Relaxed structures from a DFT study of TaN (Fm-3m); in tension along [110]

They can include metastable forms, forms that only their symmetry keeps from distorting, and reference structures, such as a clean host or a free molecule. Many lattices were held, and may come from another functional.

The crystal (TaN), relaxed in r2SCAN with its tensile strain held at 1% and its other strains free:
{"group": "Immm", "cell": {"a": 3.084, "b": 3.139, "c": 4.394}, "sites": [["N", "2c", 0, 0, 0.5], ["Ta", "2a", 0, 0, 0]]}

The crystal (TaN), relaxed in r2SCAN with its tensile strain held at 2.5% and its other strains free:
{"group": "Immm", "cell": {"a": 3.051, "b": 3.186, "c": 4.39}, "sites": [["N", "2c", 0, 0, 0.5], ["Ta", "2a", 0, 0, 0]]}

The crystal (TaN), relaxed in r2SCAN with its tensile strain held at 5% and its other strains free:
{"group": "Immm", "cell": {"a": 3.0, "b": 3.264, "c": 4.376}, "sites": [["N", "2c", 0, 0, 0.5], ["Ta", "2a", 0, 0, 0]]}

The crystal (TaN), relaxed in r2SCAN with its tensile strain held at 7.5% and its other strains free:
{"group": "Immm", "cell": {"a": 2.947, "b": 3.341, "c": 4.362}, "sites": [["N", "2c", 0, 0, 0.5], ["Ta", "2a", 0, 0, 0]]}

The crystal (TaN), relaxed in r2SCAN with its tensile strain held at 6.25% and its other strains free:
{"group": "Immm", "cell": {"a": 2.976, "b": 3.303, "c": 4.369}, "sites": [["N", "2c", 0, 0, 0.5], ["Ta", "2a", 0, 0, 0]]}

The crystal (TaN), relaxed in r2SCAN with its tensile strain held at 7.19% and its other strains free:
{"group": "Immm", "cell": {"a": 2.956, "b": 3.332, "c": 4.363}, "sites": [["N", "2c", 0, 0, 0.5], ["Ta", "2a", 0, 0, 0]]}

The crystal (TaN), relaxed in r2SCAN with its tensile strain held at 6.88% and its other strains free:
{"group": "Immm", "cell": {"a": 2.963, "b": 3.322, "c": 4.365}, "sites": [["N", "2c", 0, 0, 0.5], ["Ta", "2a", 0, 0, 0]]}

The crystal (TaN), relaxed in PBEsol with its tensile strain held at 1% and its other strains free:
{"group": "Immm", "cell": {"a": 3.071, "b": 3.126, "c": 4.375}, "sites": [["N", "2c", 0, 0, 0.5], ["Ta", "2a", 0, 0, 0]]}

The crystal (TaN), relaxed in PBEsol with its tensile strain held at 2.5% and its other strains free:
{"group": "Immm", "cell": {"a": 3.039, "b": 3.172, "c": 4.371}, "sites": [["N", "2c", 0, 0, 0.5], ["Ta", "2a", 0, 0, 0]]}

The crystal (TaN), relaxed in PBEsol with its tensile strain held at 5% and its other strains free:
{"group": "Immm", "cell": {"a": 2.991, "b": 3.25, "c": 4.358}, "sites": [["N", "2c", 0, 0, 0.5], ["Ta", "2a", 0, 0, 0]]}

The crystal (TaN), relaxed in PBEsol with its tensile strain held at 10% and its other strains free:
{"group": "Immm", "cell": {"a": 2.877, "b": 3.404, "c": 4.332}, "sites": [["N", "2c", 0, 0, 0.5], ["Ta", "2a", 0, 0, 0]]}

The crystal (TaN), relaxed in PBEsol with its tensile strain held at 6.25% and its other strains free:
{"group": "Immm", "cell": {"a": 2.967, "b": 3.288, "c": 4.352}, "sites": [["N", "2c", 0, 0, 0.5], ["Ta", "2a", 0, 0, 0]]}

The crystal (TaN), relaxed in PBEsol with its tensile strain held at 6.88% and its other strains free:
{"group": "Immm", "cell": {"a": 2.954, "b": 3.308, "c": 4.349}, "sites": [["N", "2c", 0, 0, 0.5], ["Ta", "2a", 0, 0, 0]]}

The crystal (TaN), relaxed in PBEsol with its tensile strain held at 8.75% and its other strains free:
{"group": "Immm", "cell": {"a": 2.908, "b": 3.366, "c": 4.339}, "sites": [["N", "2c", 0, 0, 0.5], ["Ta", "2a", 0, 0, 0]]}

The crystal (TaN), relaxed in PBEsol with its tensile strain held at 8.12% and its other strains free:
{"group": "Immm", "cell": {"a": 2.926, "b": 3.346, "c": 4.342}, "sites": [["N", "2c", 0, 0, 0.5], ["Ta", "2a", 0, 0, 0]]}

The crystal (TaN), relaxed in PBEsol with its tensile strain held at 7.81% and its other strains free:
{"group": "Immm", "cell": {"a": 2.934, "b": 3.337, "c": 4.344}, "sites": [["N", "2c", 0, 0, 0.5], ["Ta", "2a", 0, 0, 0]]}

The crystal (TaN), relaxed in PBEsol with its tensile strain held at 7.5% and its other strains free:
{"group": "Immm", "cell": {"a": 2.941, "b": 3.327, "c": 4.345}, "sites": [["N", "2c", 0, 0, 0.5], ["Ta", "2a", 0, 0, 0]]}

The crystal (TaN), relaxed in PBEsol with its tensile strain held at 7.24% and its other strains free:
{"group": "Immm", "cell": {"a": 2.947, "b": 3.319, "c": 4.347}, "sites": [["N", "2c", 0, 0, 0.5], ["Ta", "2a", 0, 0, 0]]}

The crystal (TaN), relaxed in RPBE with its tensile strain held at 1% and its other strains free:
{"group": "Immm", "cell": {"a": 3.114, "b": 3.17, "c": 4.437}, "sites": [["N", "2c", 0, 0, 0.5], ["Ta", "2a", 0, 0, 0]]}

The crystal (TaN), relaxed in RPBE with its tensile strain held at 2.5% and its other strains free:
{"group": "Immm", "cell": {"a": 3.082, "b": 3.217, "c": 4.432}, "sites": [["N", "2c", 0, 0, 0.5], ["Ta", "2a", 0, 0, 0]]}

The crystal (TaN), relaxed in RPBE with its tensile strain held at 5% and its other strains free:
{"group": "Immm", "cell": {"a": 3.033, "b": 3.296, "c": 4.418}, "sites": [["N", "2c", 0, 0, 0.5], ["Ta", "2a", 0, 0, 0]]}

The crystal (TaN), relaxed in RPBE with its tensile strain held at 7.5% and its other strains free:
{"group": "Immm", "cell": {"a": 2.984, "b": 3.374, "c": 4.403}, "sites": [["N", "2c", 0, 0, 0.5], ["Ta", "2a", 0, 0, 0]]}

The crystal (TaN), relaxed in RPBE with its tensile strain held at 6.25% and its other strains free:
{"group": "Immm", "cell": {"a": 3.01, "b": 3.335, "c": 4.41}, "sites": [["N", "2c", 0, 0, 0.5], ["Ta", "2a", 0, 0, 0]]}

The crystal (TaN), relaxed in RPBE with its tensile strain held at 10% and its other strains free:
{"group": "Immm", "cell": {"a": 2.921, "b": 3.453, "c": 4.387}, "sites": [["N", "2c", 0, 0, 0.5], ["Ta", "2a", 0, 0, 0]]}

The crystal (TaN), relaxed in RPBE with its tensile strain held at 6.88% and its other strains free:
{"group": "Immm", "cell": {"a": 2.998, "b": 3.355, "c": 4.406}, "sites": [["N", "2c", 0, 0, 0.5], ["Ta", "2a", 0, 0, 0]]}
